Relaxed structures: NaCsGeCl6

Biaxial strain was applied to NaCsGeCl6 in the (110) plane. Positive strain is tensile. Indices refer to the conventional cell of the ordered crystal (F-43m). The atoms and the rest of the lattice relaxed, so that the only stress is the imposed one.

NaCsGeCl6 (F-43m), relaxed in PBEsol (GPAW):
{"group": "F-43m", "cell": {"a": 10.18}, "sites": [["Cl", "24g", 0.0236, 0.25, 0.25], ["Cs", "4b", 0, 0, 0.5], ["Ge", "4c", 0.25, 0.25, 0.25], ["Na", "4d", 0.25, 0.25, 0.75]]}

NaCsGeCl6 (F-43m), -0.8% biaxial strain in the (110) plane, relaxed in PBEsol (GPAW):
{"group": "Imm2", "cell": {"a": 7.141, "b": 7.25, "c": 10.098}, "sites": [["Cl", "2b", 0, 0.5, 0.0221], ["Cl", "2b", 0, 0.5, 0.4781], ["Cl", "8e", 0.2282, 0.2753, 0.2503], ["Cs", "2a", 0, 0, 0.4989], ["Ge", "2b", 0, 0.5, 0.2504], ["Na", "2b", 0, 0.5, 0.7494]]}

NaCsGeCl6 (F-43m), +0.8% biaxial strain in the (110) plane, relaxed in PBEsol (GPAW):
{"group": "Imm2", "cell": {"a": 7.149, "b": 7.256, "c": 10.261}, "sites": [["Cl", "2b", 0, 0.5, 0.525], ["Cl", "2b", 0, 0.5, 0.9747], ["Cl", "8e", 0.2282, 0.2753, 0.7497], ["Cs", "2a", 0, 0, 0.5009], ["Ge", "2b", 0, 0.5, 0.7497], ["Na", "2b", 0, 0.5, 0.2509]]}

NaCsGeCl6 (F-43m), +1.6% biaxial strain in the (110) plane, relaxed in PBEsol (GPAW):
{"group": "Imm2", "cell": {"a": 7.101, "b": 7.313, "c": 10.343}, "sites": [["Cl", "2b", 0, 0.5, 0.027], ["Cl", "2b", 0, 0.5, 0.4736], ["Cl", "8e", 0.2299, 0.2769, 0.2507], ["Cs", "2a", 0, 0, 0.4984], ["Ge", "2b", 0, 0.5, 0.2506], ["Na", "2b", 0, 0.5, 0.7476]]}

NaCsGeCl6 (F-43m), +1.6% biaxial strain in the (110) plane, other dimensions held, relaxed in PBEsol (GPAW):
{"group": "Imm2", "cell": {"a": 7.198, "b": 7.313, "c": 10.343}, "sites": [["Cl", "2b", 0, 0.5, 0.0267], ["Cl", "2b", 0, 0.5, 0.4736], ["Cl", "8e", 0.227, 0.2766, 0.2503], ["Cs", "2a", 0, 0, 0.4992], ["Ge", "2b", 0, 0.5, 0.2503], ["Na", "2b", 0, 0.5, 0.7488]]}
